Relaxed structures from a DFT study of interstitial H near the interface of amorphous SiO2 on amorphous InGaZnO4 (model 2)

They can include metastable forms and reference structures, such as a clean host or a free molecule. Learned potentials proposed many of the starting structures, and made any amorphous part.

A periodic cell (Ga20HIn20O150Si35Zn20, charge -1), relaxed in HSE06:
246
Lattice="11 0 0 0 11 0 0 0 26.7144" pbc="T T T"
O 6.945 1.398 0.104
In 0.05 9.056 0.144
O 3.608 9.157 0.091
Zn 9.003 1.166 0.176
O 7.224 3.875 0.498
Zn 10.689 3.562 0.605
Zn 5.868 0.059 0.845
O 6.74 6.839 0.784
O 6.838 9.421 0.934
O 9.758 10.598 0.99
Ga 2.585 10.612 1.061
Zn 2.779 7.662 1.208
O 9.888 7.951 1.501
O 9.496 2.429 1.742
Zn 2.334 2.648 1.664
O 4.006 6.31 1.717
O 4.261 0.083 1.79
O 1.554 9.239 1.795
O 0.965 4.142 2.023
O 9.046 5.354 2.034
O 1.653 0.927 2.127
Zn 10.761 6.496 2.323
In 8.533 9.276 2.294
Zn 10.564 0.803 2.398
In 7.89 3.449 2.57
In 5.757 6.691 2.621
O 1.525 6.875 2.947
O 3.496 3.389 2.951
In 2.868 5.314 3.185
O 6.6 2.063 3.406
O 7.484 7.667 3.476
Ga 4.568 10.307 3.458
O 8.919 10.869 3.543
O 6.765 5.093 3.643
Ga 1.655 8.624 3.611
O 3.553 8.798 3.734
In 0.083 3.651 3.823
Ga 8.508 6.005 3.78
O 6.354 10.219 3.791
Zn 4.787 2.436 3.987
Zn 1.916 0.846 4.209
O 0.165 1.673 4.211
Ga 7.352 0.701 4.422
O 9.148 4.059 4.365
O 4.445 6.291 4.428
O 10.094 6.673 4.411
O 3.854 0.658 4.493
O 0.928 10.033 4.591
Zn 10.094 0.147 5.123
O 1.542 4.672 5.086
Zn 6.87 8.709 5.123
Ga 5.738 5.157 5.318
Ga 3.712 7.747 5.462
O 1.785 7.811 5.545
O 4.556 3.684 5.572
O 8.613 1.356 5.655
O 5.024 9.03 5.994
Ga 2.769 3.651 6.129
In 0.256 6.358 6.102
O 6.624 6.729 6.139
O 8.296 9.577 6.112
O 6.155 0.974 6.254
O 2.359 1.841 6.279
In 9.008 3.257 6.378
O 7.039 4.227 6.397
Ga 1.088 9.502 6.44
In 4.291 0.089 6.509
O 10.995 10.995 6.893
O 3.934 6.709 7.04
O 9.536 5.314 7.094
Zn 7.847 0.387 7.278
Zn 6.152 2.695 7.265
Ga 7.725 5.795 7.312
O 2.682 9.907 7.26
Ga 0.883 1.511 7.387
O 10.855 3.026 7.37
O 10.858 8.345 7.43
Zn 5.547 7.741 7.496
Ga 9.038 8.839 7.576
O 2.801 4.142 7.888
O 8.034 2.281 8.125
O 1.029 6.104 8.157
O 8.198 7.396 8.338
Ga 2.932 5.976 8.362
O 4.398 0.605 8.591
Zn 10.913 4.531 8.597
O 8.352 10.116 8.785
Zn 3.307 2.525 8.867
O 5.375 3.068 8.988
O 1.63 1.47 9.069
O 7.147 5.265 9.05
O 5.401 8.719 9.071
Ga 0.622 7.823 9.212
In 3.533 9.692 9.158
O 2.528 7.742 9.541
Ga 8.577 2.689 9.806
O 4.121 5.757 9.811
Ga 8.67 6.181 9.808
Ga 5.612 4.655 9.891
O 0.458 9.571 10.028
Zn 9.793 10.573 10.036
O 9.457 4.384 10.117
O 9.935 1.507 10.177
O 10.282 7.078 10.216
In 7.018 8.961 10.286
In 5.259 1.337 10.394
Ga 0.668 1.982 10.519
O 3.687 2.631 10.847
O 1.029 3.781 10.868
O 3.449 10.534 11.046
O 7.318 2.126 11.079
Ga 3.652 7.052 11.149
O 7.829 7.126 11.165
O 6.059 10.621 11.286
O 8.683 9.722 11.52
Ga 2.721 3.882 11.68
O 5.876 4.737 11.715
In 1.53 10.082 11.722
Zn 10.549 4.643 11.895
O 5.243 7.838 11.891
O 0.902 1.073 12.085
In 9.616 7.927 12.235
O 2.969 5.646 12.261
O 2.65 8.232 12.272
In 7.576 0.378 12.437
Zn 6.838 3.355 12.636
In 4.34 9.612 12.746
O 10.74 6.285 12.805
In 6.642 6.394 12.752
Zn 1.428 7.001 13.181
O 0.256 9.043 13.267
O 2.575 3.385 13.445
O 6.136 1.796 13.473
O 10.287 3.364 13.529
O 8.035 4.663 13.471
O 8.928 0.643 13.846
O 8.125 7.54 13.807
O 2.39 10.465 13.772
In 0.937 2.066 13.878
O 5.536 10.447 14.17
In 3.431 5.031 14.3
O 5.256 6.155 14.404
Si 9.12 3.996 14.495
Si 1.09 9.825 14.454
Si 5.563 0.956 14.748
O 0.12 0.026 14.983
O 2.149 6.472 15.07
Si 9.481 10.926 15.146
O 4.124 1.523 15.231
Si 8.158 8.038 15.346
O 8.939 9.434 15.335
O 8.258 2.949 15.382
O 9.828 4.928 15.614
O 4.012 8.193 15.575
O 1.603 2.401 15.728
Si 5.275 7.183 15.694
O 1.412 8.875 15.703
O 6.597 8.062 15.805
O 6.558 1.095 16.03
Si 2.504 7.746 16.032
Si 3.115 2.347 16.173
O 3.791 3.94 16.203
O 8.911 7.15 16.437
O 9.141 0.734 16.487
Si 7.942 1.806 16.479
O 5.03 6.182 16.933
Si 9.415 5.718 16.963
Si 4.607 4.714 17.44
O 2.524 7.53 17.605
O 3.14 1.819 17.678
O 5.893 3.861 17.795
O 8.227 5 17.788
O 10.671 5.893 17.947
O 7.924 2.389 17.978
Si 7.37 3.818 18.463
O 0.79 0.699 18.657
O 3.657 4.844 18.7
Si 2.083 1.674 18.895
Si 2.438 7.902 19.181
O 1.541 3.136 19.299
Si 10.766 6.357 19.51
O 2.689 9.456 19.47
O 10.064 9.731 19.565
O 1.02 7.359 19.677
Si 10.899 0.07 19.895
O 9.444 7.176 19.911
O 3.015 1.011 20.042
O 3.585 7.112 19.983
O 7.31 3.932 20.06
Si 3.786 5.535 20.171
O 0.068 5.02 20.396
O 9.931 1.254 20.453
Si 1.294 3.992 20.644
Si 9.508 8.652 20.716
Si 2.583 10.575 20.655
O 5.251 5.367 20.758
O 2.625 4.843 21.036
O 1.02 10.704 21.034
O 7.976 8.986 21.167
Si 6.496 4.534 21.332
H 10.535 8.363 21.708
O 1.08 2.925 21.824
Si 9.265 0.961 21.92
O 3.493 10.245 21.904
O 7.65 0.802 21.987
O 5.872 3.353 22.224
O 7.431 5.51 22.177
O 9.546 10.431 22.293
O 6.022 9.902 22.384
Si 7.687 10.129 22.354
Si 4.695 10.553 22.933
O 9.893 2.045 22.96
O 4.877 1.135 23.222
Si 0.432 2.447 23.206
O 9.671 5.065 23.421
Si 5.32 2.629 23.532
Si 8.271 5.902 23.495
O 8.792 7.433 23.456
O 1.242 1.28 24.007
O 7.896 9.794 23.996
O 3.964 3.354 24.128
O 0.608 3.642 24.272
O 0.956 6.153 24.314
O 4.141 9.955 24.342
Si 10.824 5.016 24.518
Si 8.925 8.664 24.501
O 6.446 2.776 24.707
O 7.499 5.56 24.843
O 3.259 7.438 24.784
O 10.395 9.063 24.949
Si 4.11 8.709 25.336
Si 2.119 6.458 25.389
O 5.65 8.236 25.505
Si 1.175 1.338 25.629
Si 3.472 3.559 25.643
O 2.832 5.027 25.847
O 8.258 8.049 25.909
O 10.238 4.995 26.056
O 10.767 1.9 26.191
O 2.354 2.445 26.211
O 1.558 10.9 26.247
Si 6.34 2.853 26.318
O 4.747 3.173 26.616
O 1.403 7.181 26.639
Si 6.802 8.18 26.59
In 8.314 5.664 26.711

A periodic cell (Ga20HIn20O150Si35Zn20, charge -1), relaxed in HSE06:
246
Lattice="11 0 0 0 11 0 0 0 26.7144" pbc="T T T"
In 8.401 5.577 0.003
In 0.016 9.032 0.066
O 3.546 9.058 0.103
Zn 9.002 1.127 0.234
O 6.933 1.338 0.158
O 7.233 3.824 0.54
Zn 10.744 3.459 0.661
O 6.777 6.775 0.715
O 6.831 9.343 0.895
Zn 5.859 10.982 0.89
O 9.732 10.522 1.004
Zn 2.7 7.569 1.217
Ga 2.545 10.505 1.156
O 9.823 7.844 1.357
O 3.994 6.262 1.718
O 9.512 2.362 1.822
Zn 2.362 2.533 1.75
O 4.242 10.982 1.821
O 1.5 9.131 1.852
O 9.082 5.295 2.046
O 1.006 4.054 2.074
O 1.644 0.828 2.24
Zn 10.76 6.495 2.294
In 8.531 9.197 2.257
Zn 10.567 0.714 2.447
In 7.9 3.401 2.603
In 5.775 6.624 2.564
O 3.518 3.321 3.016
O 1.512 6.796 2.976
In 2.869 5.243 3.189
O 6.61 2.01 3.429
O 7.482 7.616 3.443
Ga 4.56 10.249 3.506
O 8.935 10.779 3.548
O 6.774 5.052 3.638
Ga 1.641 8.554 3.661
In 0.083 3.586 3.849
Ga 8.524 5.964 3.784
O 3.537 8.746 3.767
O 6.356 10.17 3.792
Zn 4.81 2.376 4.056
Zn 1.905 0.798 4.298
O 0.146 1.622 4.288
Ga 7.382 0.634 4.406
O 9.157 4.047 4.393
O 4.451 6.24 4.424
O 10.082 6.691 4.415
O 3.859 0.606 4.538
O 0.914 9.976 4.641
O 1.534 4.633 5.114
Zn 6.886 8.653 5.115
Zn 10.078 0.073 5.164
Ga 5.743 5.134 5.318
Ga 3.725 7.694 5.466
O 4.573 3.647 5.625
O 1.792 7.76 5.574
O 8.604 1.317 5.658
O 5.03 8.995 5.995
Ga 2.769 3.619 6.147
In 0.253 6.321 6.102
O 6.631 6.715 6.132
O 8.307 9.551 6.096
O 6.144 0.957 6.294
O 2.345 1.814 6.306
In 9.004 3.224 6.391
O 7.048 4.216 6.401
In 4.306 0.041 6.548
Ga 1.094 9.47 6.479
O 10.99 10.963 6.939
O 9.545 5.299 7.102
O 3.95 6.673 7.054
Zn 7.822 0.382 7.289
Zn 6.124 2.7 7.268
Ga 7.734 5.785 7.308
O 2.686 9.88 7.295
Ga 0.866 1.491 7.415
O 10.837 3.005 7.408
Zn 5.548 7.729 7.508
O 10.86 8.323 7.453
Ga 9.043 8.832 7.571
O 2.792 4.115 7.905
O 8.022 2.278 8.136
O 1.035 6.096 8.186
O 8.199 7.391 8.327
Ga 2.932 5.947 8.369
O 4.377 0.623 8.623
Zn 10.907 4.529 8.613
O 8.346 10.114 8.773
Zn 3.293 2.497 8.877
O 5.383 3.083 9.011
O 1.609 1.456 9.103
O 7.14 5.277 9.052
O 5.391 8.74 9.065
Ga 0.618 7.82 9.231
In 3.522 9.712 9.204
O 2.523 7.756 9.569
Ga 8.57 2.707 9.81
O 4.111 5.763 9.828
Ga 8.654 6.201 9.813
Ga 5.61 4.675 9.907
O 0.442 9.574 10.045
Zn 9.789 10.59 10.017
O 9.441 4.402 10.136
O 9.921 1.519 10.192
O 10.268 7.088 10.234
In 7.004 9.007 10.276
In 5.267 1.384 10.412
Ga 0.649 2 10.542
O 3.669 2.648 10.853
O 1.003 3.801 10.886
O 7.33 2.17 11.107
Ga 3.613 7.088 11.146
O 3.418 10.549 11.089
O 7.803 7.165 11.155
O 6.051 10.661 11.271
O 8.67 9.764 11.509
Ga 2.705 3.905 11.674
O 5.896 4.771 11.733
In 1.492 10.112 11.745
Zn 10.526 4.67 11.916
O 5.195 7.878 11.899
O 0.871 1.107 12.122
O 2.933 5.677 12.246
In 9.588 7.97 12.229
O 2.602 8.256 12.301
In 7.558 0.408 12.438
Zn 6.896 3.417 12.666
In 6.612 6.453 12.746
O 10.685 6.317 12.83
In 4.282 9.628 12.796
Zn 1.38 7.02 13.178
O 0.2 9.096 13.276
O 2.584 3.42 13.444
O 6.148 1.865 13.472
O 10.302 3.424 13.597
O 8.047 4.719 13.565
O 8.066 7.636 13.787
O 2.34 10.496 13.817
O 8.82 0.564 13.939
In 0.949 2.107 13.908
O 5.492 10.53 14.155
In 3.428 5.092 14.268
O 5.236 6.231 14.403
Si 1.03 9.855 14.478
Si 9.153 4.066 14.579
Si 5.551 1.033 14.736
O 0.073 0.058 15.03
O 2.095 6.479 15.058
O 4.119 1.622 15.218
Si 9.442 10.89 15.224
Si 8.04 8.081 15.34
O 8.336 2.983 15.469
O 3.913 8.265 15.475
O 9.002 9.359 15.467
O 1.622 2.516 15.743
O 9.862 5.009 15.709
Si 5.209 7.306 15.652
O 6.465 8.283 15.698
O 1.321 8.876 15.719
O 6.533 1.162 16.026
Si 2.443 7.764 15.997
Si 3.146 2.489 16.153
O 3.848 4.068 16.172
O 8.47 7.007 16.436
Si 7.926 1.823 16.512
O 9.082 0.702 16.558
O 4.992 6.349 16.935
Si 9.374 5.821 17.025
Si 4.686 4.835 17.408
O 6.068 4.087 17.619
O 2.568 7.528 17.565
O 3.196 2.049 17.682
O 10.56 6.487 17.888
O 7.863 2.369 18.026
O 8.498 4.932 18.05
O 0.81 0.867 18.375
Si 7.41 3.834 18.5
O 3.812 4.804 18.732
Si 2.067 1.841 18.82
Si 2.595 7.989 19.118
O 9.9 9.877 19.136
O 1.436 3.219 19.327
O 3.077 9.507 19.343
Si 10.913 0.112 19.509
Si 10.839 6.749 19.476
O 1.103 7.731 19.64
O 2.979 1.095 19.932
O 3.613 7.079 19.952
O 7.129 3.869 20.071
O 0.1 5.327 20.14
Si 3.77 5.502 20.209
O 9.634 7.529 20.229
O 9.988 1.159 20.331
Si 9.3 9.09 20.465
O 1.033 10.512 20.526
Si 2.629 10.615 20.458
Si 1.111 4.16 20.623
O 7.721 9.186 20.852
O 2.543 4.863 21.009
O 5.167 5.346 20.957
Si 6.417 4.445 21.409
O 9.899 9.957 21.731
Si 9.566 0.598 21.81
O 0.447 3.4 21.819
O 3.283 10.383 21.885
O 7.941 0.576 22.006
H 1.99 1.792 22.164
O 7.442 5.357 22.217
Si 7.353 10.057 22.202
O 5.811 3.234 22.284
O 5.761 9.96 22.303
O 10.351 1.401 22.915
Si 0.836 2.194 23.002
Si 4.438 10.572 22.975
O 4.809 1.079 23.392
O 8.923 7.247 23.363
O 9.676 4.795 23.45
Si 8.355 5.727 23.499
Si 5.252 2.595 23.638
O 7.934 9.588 23.645
O 1.449 1.07 24.179
O 3.918 3.328 24.239
O 0.741 3.349 24.25
O 0.958 5.919 24.313
Si 8.939 8.529 24.349
O 3.958 9.801 24.297
Si 10.897 4.687 24.476
O 6.413 2.738 24.772
O 3.221 7.284 24.829
O 10.351 9.054 24.845
O 7.565 5.514 24.866
Si 2.054 6.317 25.421
Si 4.025 8.595 25.351
O 5.598 8.219 25.475
Si 1.166 1.238 25.714
Si 3.424 3.47 25.766
O 8.195 8.063 25.751
O 10.28 4.766 26.023
O 2.768 4.926 25.99
O 10.755 1.806 26.269
O 2.357 2.332 26.375
Si 6.327 2.8 26.389
O 1.462 10.786 26.404
Si 6.79 8.119 26.523
O 1.319 7.112 26.622
O 4.739 3.11 26.704

A periodic cell (Ga40HIn40O300Si70Zn40, charge +1), relaxed in HSE06:
491
Lattice="11 11 0 -11 11 0 0 0 26.7144" pbc="T T T"
In -2.662 5.621 0.082
O -7.45 9.073 0.095
O 3.51 9.08 0.126
O -4.073 12.413 0.116
O 6.95 12.384 0.106
In -2.653 16.693 0.057
In 0.007 20.027 0.076
In 0.035 9.066 0.201
Zn 9.013 12.125 0.198
Zn -2.03 12.16 0.22
O -3.811 3.879 0.539
O -3.784 14.9 0.531
Zn -0.288 3.489 0.634
Zn -0.316 14.51 0.639
O -4.192 6.907 0.733
O 6.718 6.869 0.737
O 6.832 9.439 0.917
O -4.187 9.458 0.926
O -1.275 10.543 0.948
O 9.762 10.543 0.983
Zn -5.133 11.123 0.956
Zn 5.895 11.101 0.977
Ga -8.452 10.542 1.097
Ga 2.553 10.551 1.108
Zn 2.689 7.587 1.248
Zn 2.708 18.587 1.217
O -1.208 18.845 1.346
O -1.223 7.863 1.35
O -1.523 2.381 1.733
Zn 2.329 2.583 1.745
O 3.981 6.274 1.711
O -1.531 13.381 1.744
O 4.018 17.283 1.699
O 1.484 9.201 1.842
O -6.772 11.02 1.809
O 4.234 11.026 1.809
Zn 2.313 13.59 1.761
O 1.483 20.178 1.794
O 0.968 4.079 2.04
O 0.961 15.074 2.038
O -1.943 5.316 2.069
O -9.365 11.865 2.148
O 1.618 11.869 2.126
O -1.944 16.32 2.054
In -2.51 9.236 2.297
In 8.529 9.227 2.274
Zn -0.259 17.524 2.331
Zn -0.445 0.751 2.432
Zn -0.288 6.527 2.359
Zn -0.462 11.773 2.441
In -3.1 3.407 2.615
In -5.229 6.668 2.593
In 5.749 6.66 2.6
In -3.111 14.432 2.602
O 1.508 6.849 2.921
O 1.529 17.841 2.923
O -7.483 14.364 2.97
O 3.526 14.371 2.957
In 2.87 5.283 3.215
In 2.893 16.293 3.206
O -4.404 13.019 3.387
O 6.592 13.008 3.386
O -3.513 7.639 3.461
O 7.485 7.641 3.453
Ga -6.433 10.273 3.491
Ga 4.555 10.274 3.496
O -2.057 10.834 3.52
O 8.925 10.82 3.533
O -4.233 5.072 3.642
O -4.236 16.077 3.645
Ga 1.648 19.595 3.63
Ga 1.643 8.589 3.67
O -7.458 8.769 3.728
O 3.536 8.765 3.733
Ga -2.497 5.964 3.826
O -4.63 10.196 3.772
O 6.351 10.195 3.775
Ga -2.491 16.983 3.802
In 0.099 3.632 3.863
In 0.098 14.651 3.87
Zn -6.202 13.414 4.027
Zn 4.796 13.413 4.025
O 0.153 1.65 4.215
O 0.158 12.661 4.215
Zn -9.089 11.829 4.272
Zn 1.904 11.836 4.295
O -1.847 4.05 4.38
O 4.453 6.279 4.421
O -0.91 6.686 4.404
Ga -3.648 11.679 4.44
Ga 7.352 11.664 4.436
O -1.85 15.054 4.377
O 4.463 17.284 4.417
O -0.897 17.681 4.393
O -7.136 11.634 4.514
O 3.85 11.637 4.515
O 0.919 10.019 4.627
O 0.924 21.014 4.604
O 1.557 4.673 5.085
Zn -4.11 8.685 5.136
Zn 6.889 8.684 5.122
Zn 10.082 11.109 5.142
O 1.563 15.675 5.087
Zn -0.915 11.109 5.151
Ga -5.257 16.155 5.333
Ga 5.739 16.156 5.334
Ga -7.278 7.732 5.464
Ga 3.724 7.728 5.472
O 1.79 7.789 5.543
O 1.793 18.794 5.536
O -2.375 12.348 5.645
O 8.619 12.348 5.645
O -6.435 14.678 5.587
O 4.561 14.679 5.58
O -5.963 9.022 5.975
O 5.034 9.022 5.978
Ga 2.776 3.646 6.145
In 0.247 6.365 6.129
O -4.357 6.73 6.134
O 6.639 6.729 6.137
O -2.669 9.571 6.095
O 8.315 9.572 6.102
Ga 2.774 14.649 6.149
In 0.252 17.371 6.12
O -4.824 11.969 6.251
O 6.169 11.97 6.254
O -8.661 12.842 6.259
O 2.336 12.844 6.268
In -1.987 3.246 6.401
O -3.955 4.228 6.406
In -1.988 14.252 6.395
O -3.953 15.228 6.408
Ga 1.095 9.508 6.479
In -6.681 11.072 6.53
In 4.318 11.071 6.534
Ga 1.1 20.501 6.457
O -10.994 10.994 6.906
O 0.001 11.001 6.922
O 3.956 6.697 7.042
O 3.957 17.695 7.035
O -1.453 5.317 7.081
O -1.453 16.323 7.081
Ga -3.263 5.797 7.324
O -8.299 9.894 7.264
O 2.701 9.893 7.272
Zn -3.133 11.396 7.296
Zn 7.861 11.391 7.292
Zn -4.838 13.697 7.286
Zn 6.162 13.695 7.287
Ga -3.263 16.8 7.324
Ga 0.884 1.515 7.403
O -0.134 3.037 7.375
O -0.126 8.343 7.443
Ga 0.882 12.523 7.415
O -0.137 14.042 7.375
O -0.127 19.343 7.435
Zn -5.446 7.745 7.505
Zn 5.558 7.748 7.505
Ga -1.951 8.843 7.583
Ga -1.95 19.843 7.58
O 2.813 4.14 7.899
O 2.818 15.142 7.902
O -2.949 13.283 8.135
O 8.048 13.282 8.135
O 1.047 6.108 8.173
O 1.049 17.11 8.168
O -2.785 7.396 8.338
O -2.788 18.4 8.341
Ga 2.953 5.975 8.375
Ga 2.954 16.979 8.373
Zn -0.066 4.535 8.616
O -6.593 11.63 8.594
O 4.405 11.628 8.6
Zn -0.077 15.546 8.61
O -2.631 10.122 8.784
O 8.373 10.123 8.785
Zn -7.677 13.531 8.885
Zn 3.323 13.534 8.892
O -5.598 14.082 9.012
O 5.402 14.081 9.014
O -3.826 5.269 9.064
O -5.581 8.758 9.058
O 5.42 8.754 9.062
O -9.358 12.483 9.079
O 1.64 12.49 9.089
O -3.826 16.271 9.065
Ga 0.645 7.832 9.237
In -7.46 9.715 9.177
In 3.545 9.713 9.183
Ga 0.644 18.831 9.229
O 2.552 7.75 9.548
O 2.553 18.75 9.544
Ga -2.401 2.705 9.817
O 4.154 5.772 9.819
Ga -2.312 6.199 9.823
Ga -2.402 13.707 9.819
O 4.159 16.778 9.815
Ga -2.312 17.2 9.824
Ga -5.358 15.668 9.922
Ga 5.642 15.668 9.922
O 0.484 9.584 10.048
Zn -1.187 10.581 10.036
Zn 9.818 10.582 10.034
O 0.487 20.583 10.042
O -1.517 4.4 10.128
O -1.518 15.401 10.13
O -1.045 1.517 10.178
O -0.699 7.093 10.233
O -1.047 12.517 10.186
O -0.699 18.093 10.231
In -3.985 8.979 10.31
In 7.027 8.982 10.3
In -5.72 12.364 10.411
In 5.282 12.365 10.413
Ga 0.684 1.995 10.535
Ga 0.68 12.998 10.545
O 1.039 3.793 10.897
O -7.3 13.648 10.858
O 3.705 13.652 10.864
O 1.04 14.794 10.909
Ga 3.673 7.076 11.149
O -7.536 10.564 11.058
O 3.464 10.565 11.063
O -3.649 13.166 11.105
O 7.354 13.165 11.105
Ga 3.677 18.078 11.147
O -3.148 7.15 11.18
O -3.149 18.152 11.181
O -4.918 10.656 11.296
O 6.087 10.653 11.29
O -2.3 9.749 11.529
O 8.707 9.748 11.528
Ga 2.737 3.899 11.692
In -9.451 10.106 11.745
In 1.549 10.11 11.749
Ga 2.738 14.898 11.701
O -5.077 15.763 11.747
O 5.926 15.764 11.746
Zn -0.428 4.678 11.919
O -5.727 7.875 11.881
O 5.267 7.87 11.887
Zn -0.428 15.678 11.924
O 0.911 1.096 12.11
O 0.913 12.1 12.12
In -1.368 7.96 12.25
O 2.982 5.671 12.254
O 2.674 8.257 12.279
O 2.989 16.672 12.255
In -1.368 18.958 12.251
O 2.68 19.257 12.279
In -3.39 11.413 12.443
In 7.611 11.409 12.439
Zn -4.09 14.4 12.681
Zn 6.916 14.401 12.679
O -0.252 6.319 12.833
In -4.333 6.434 12.774
In -6.635 9.645 12.753
In 4.365 9.641 12.754
O -0.248 17.32 12.834
In -4.335 17.434 12.775
Zn 1.436 7.047 13.185
Zn 1.437 18.053 13.19
O 0.284 9.065 13.301
O 0.289 20.061 13.301
O 2.611 3.414 13.462
O -4.812 12.834 13.494
O 6.186 12.835 13.486
O 2.609 14.42 13.474
O -0.667 3.456 13.617
O -2.93 4.728 13.567
O -0.668 14.453 13.624
O -2.931 15.724 13.566
O -2.859 7.588 13.834
O -8.576 10.478 13.796
O 2.426 10.473 13.8
O -2.859 18.583 13.835
In 0.952 2.112 13.889
O -2.058 11.67 13.879
O 8.939 11.669 13.879
In 0.954 13.115 13.901
O -5.429 10.479 14.171
O 5.579 10.477 14.166
In 3.458 5.089 14.278
In 3.461 16.098 14.279
O -5.728 6.229 14.42
O 5.268 6.222 14.422
Si 1.119 9.851 14.484
Si 1.121 20.853 14.483
Si -1.83 4.08 14.591
Si -1.833 15.078 14.594
Si 5.609 11.983 14.746
Si -5.394 11.984 14.754
O -10.85 11.061 14.999
O 0.152 11.062 15.004
O 2.161 6.506 15.08
O 2.165 17.513 15.087
Si 9.513 10.948 15.165
Si -1.485 10.952 15.166
O -6.837 12.546 15.238
O 4.163 12.539 15.228
Si -2.846 8.091 15.37
O 8.993 9.449 15.375
O -2.006 9.453 15.378
Si -2.848 19.086 15.371
O -2.685 3.002 15.451
O -2.691 14.002 15.454
O -6.98 8.239 15.625
O 4.015 8.233 15.629
O 1.637 2.451 15.733
Si -5.708 7.243 15.717
Si 5.289 7.237 15.718
O 1.648 13.443 15.748
O -1.14 4.992 15.765
O -4.41 8.158 15.811
O 6.586 8.155 15.806
O 1.423 8.911 15.754
O -1.143 15.99 15.767
O 1.428 19.917 15.756
O -4.406 12.12 16.044
O 6.593 12.127 16.038
Si 2.509 7.767 16.052
Si -7.839 13.413 16.135
Si 3.177 13.415 16.132
Si 2.515 18.776 16.058
O 3.863 3.991 16.164
O 3.879 14.991 16.155
O -2.184 7.184 16.51
O 9.172 11.75 16.516
O -1.824 11.754 16.518
Si -3.025 12.826 16.501
Si 7.976 12.827 16.496
O -2.188 18.18 16.511
O -5.913 6.225 16.96
O 5.084 6.222 16.962
Si -1.607 5.807 17.086
Si -1.606 16.805 17.089
Si 4.653 4.742 17.426
Si 4.652 15.746 17.425
O 2.528 7.503 17.63
O 2.546 18.523 17.636
O -7.835 12.953 17.671
O 3.209 12.965 17.672
O -5.072 14.89 17.829
O 5.924 14.899 17.85
O -2.732 5.02 17.937
O -2.731 16.017 17.941
O -3.055 13.381 18.016
O 7.943 13.384 18.01
O -0.45 6.183 18.156
O -0.443 17.172 18.151
O 0.731 0.801 18.392
O 0.809 11.768 18.394
Si -3.605 3.802 18.517
Si -3.609 14.801 18.517
O 3.659 4.823 18.668
O 3.64 15.828 18.653
Si -8.992 12.776 18.774
Si 2.065 12.77 18.781
Si 2.569 7.912 19.189
O -1.085 9.785 19.233
Si 2.578 18.913 19.202
O -1.156 20.784 19.232
O 1.398 3.193 19.253
O 1.417 14.164 19.27
O 2.985 9.449 19.441
O -8.003 9.445 19.474
Si -0.096 11.056 19.538
Si 10.833 11.059 19.532
Si -0.147 6.552 19.706
Si -0.143 17.542 19.704
O 1.123 7.537 19.783
O 1.135 18.516 19.78
O 3.639 7.044 20.009
O -8.13 12.075 19.956
O 2.931 12.071 19.963
O 3.65 18.037 20.014
O -3.656 3.835 20.126
O -3.68 14.832 20.124
Si 3.791 16.447 20.148
Si 3.799 5.456 20.157
O -1.088 1.136 20.337
O -1.042 12.143 20.302
O -1.311 7.445 20.43
O -1.304 18.431 20.42
O 0.121 5.156 20.499
Si -8.47 10.603 20.512
Si 2.584 10.599 20.514
O 0.124 16.136 20.487
Si 1.257 3.999 20.647
Si -1.702 9.008 20.551
O -10.064 10.494 20.584
O 0.982 10.526 20.64
Si -1.708 19.991 20.579
Si 1.258 14.986 20.654
O 5.246 16.229 20.736
O 5.249 5.26 20.764
O -3.302 9.103 20.857
O 2.645 4.75 21.028
O 7.706 9.043 20.956
O 2.648 15.735 21.03
Si -4.523 15.432 21.369
Si 6.467 15.409 21.357
Si -1.611 11.624 21.725
O 0.981 2.878 21.777
O -1.196 9.995 21.818
O 9.823 9.978 21.812
O -3.231 11.588 21.779
Si 9.398 11.586 21.779
O 0.978 13.867 21.791
O 7.78 11.527 21.905
O -7.881 10.503 21.987
O 3.218 10.453 21.963
O -5.398 9.978 22.135
Si -3.814 10.085 22.066
Si 7.27 9.995 22.224
O -5.163 14.239 22.247
O 5.842 14.213 22.234
O -3.631 16.43 22.234
O -3.679 5.42 22.252
O 5.679 9.857 22.324
O -0.954 1.516 22.925
O -0.988 12.521 22.904
Si -6.626 10.624 22.964
Si 4.425 10.587 23.006
Si 0.457 2.277 23.169
Si 0.438 13.262 23.174
O -2.293 7.425 23.287
O -1.392 5.047 23.415
O -6.176 12.11 23.389
O 4.877 12.081 23.387
O -1.363 15.973 23.405
O -2.184 18.374 23.366
Si -2.781 5.873 23.499
Si -2.732 16.849 23.504
O -3.264 9.782 23.586
Si -5.734 13.638 23.61
Si 5.292 13.612 23.605
O 7.873 9.706 23.709
H -0.199 9.479 23.952
O -9.615 12.249 24.025
O 1.304 12.165 24.025
O 0.448 3.507 24.202
O 3.932 14.335 24.168
O -7.075 14.393 24.18
O 0.466 14.457 24.239
O 0.907 6.045 24.307
Si -2.314 8.687 24.26
O -7.025 9.839 24.299
O 0.961 16.977 24.295
O 3.897 9.897 24.355
Si -2.115 19.629 24.386
Si -0.238 4.91 24.509
Si -0.215 15.883 24.509
O -0.777 9.207 24.675
O -4.58 13.81 24.744
O 6.442 13.826 24.741
O 3.211 7.365 24.798
O 3.259 18.307 24.806
O -3.467 5.707 24.916
O -3.459 16.594 24.891
O -0.681 20.122 24.857
Si -6.959 8.628 25.349
Si 2.046 6.409 25.397
Si 4.012 8.663 25.373
Si 2.083 17.353 25.398
O -5.375 8.284 25.466
O 5.585 8.316 25.481
Si 1.207 1.292 25.65
Si 3.44 3.555 25.71
Si 1.164 12.264 25.658
Si 3.444 14.485 25.698
O -2.8 8.336 25.752
O -2.832 19.138 25.786
O 2.736 4.997 25.918
O 2.769 15.931 25.919
O -0.78 15.9 26.046
O -0.79 4.898 26.05
O -0.219 1.84 26.174
O 2.354 2.41 26.247
O -0.247 12.826 26.192
O 2.352 13.333 26.222
O -9.44 10.842 26.251
O 1.474 10.784 26.258
Si 6.331 13.84 26.363
Si -4.671 13.884 26.363
O 1.297 7.23 26.576
Si 6.759 8.219 26.556
Si -4.215 8.251 26.553
O 1.343 18.141 26.593
O 4.729 14.107 26.65
O -6.266 14.196 26.658
